Relaxed structures: P21/m HfS3(001) on P42/mnm MgF2(110)

3 cells of HfS3(001) on 3 of MgF2(110), with [1-10] along [1-10]; the film is strained by +4.1% and +3.1% in the plane and −1.9% along its normal. The learned potential PET-MAD placed the film on the substrate, for up to three pairs of terminations. DFT then relaxed up to 6 Å on each side of the interface, with the rest of the substrate held and the rest of the film rigid, and the same atoms of each slab alone.

The strained slab of P21/m HfS3(001) alone (18 Hf and 54 S atoms), relaxed in r2SCAN+rVV10:
72
Lattice="0 6.4861 0 -9.08 0 0 0 0 38.4" pbc="T T F"
S -2.178 0.229 7.587
S -0.974 1.925 7.591
S -5.205 2.391 7.587
S -4.001 4.087 7.591
S -8.232 4.553 7.587
S -7.027 6.249 7.591
Hf -3.09 2.157 9.108
Hf -6.117 4.319 9.108
Hf -0.064 6.481 9.108
S -7.63 2.155 9.98
S -1.577 4.317 9.98
S -4.604 6.479 9.98
S -1.577 1.075 10.923
S -4.604 3.237 10.923
S -7.63 5.399 10.923
Hf -6.117 1.072 11.795
Hf -0.064 3.234 11.795
Hf -3.09 5.396 11.795
S -3.996 0.842 13.302
S -8.234 1.321 13.319
S -7.022 3.004 13.302
S -2.18 3.483 13.319
S -0.969 5.166 13.302
S -5.207 5.646 13.319
S -1.679 0.909 16.328
S -5.908 1.384 16.348
S -4.705 3.071 16.328
S -8.935 3.546 16.348
S -7.732 5.233 16.328
S -2.882 5.708 16.348
Hf -3.787 1.154 17.855
Hf -6.814 3.316 17.855
Hf -0.76 5.478 17.855
S -8.33 1.154 18.728
S -2.277 3.316 18.728
S -5.304 5.478 18.728
S -2.273 0.075 19.669
S -5.3 2.237 19.669
S -8.326 4.399 19.669
Hf -6.817 0.072 20.544
Hf -0.764 2.234 20.544
Hf -3.79 4.396 20.544
S -8.934 0.321 22.069
S -7.722 2.004 22.051
S -2.88 2.483 22.069
S -1.669 4.166 22.051
S -5.907 4.645 22.069
S -4.696 6.328 22.051
S -6.608 0.384 25.098
S -5.405 2.071 25.077
S -0.555 2.546 25.098
S -8.432 4.233 25.077
S -3.582 4.708 25.098
S -2.379 6.395 25.077
Hf -4.487 0.154 26.605
Hf -7.514 2.316 26.605
Hf -1.46 4.478 26.605
S -9.028 0.154 27.473
S -2.974 2.316 27.473
S -6.001 4.478 27.473
S -6 1.238 28.409
S -9.027 3.4 28.409
S -2.973 5.562 28.409
Hf -1.462 1.234 29.283
Hf -4.488 3.396 29.283
Hf -7.515 5.558 29.283
S -8.426 1.004 30.793
S -3.572 1.474 30.808
S -2.373 3.166 30.793
S -6.599 3.636 30.808
S -5.399 5.328 30.793
S -0.545 5.798 30.808
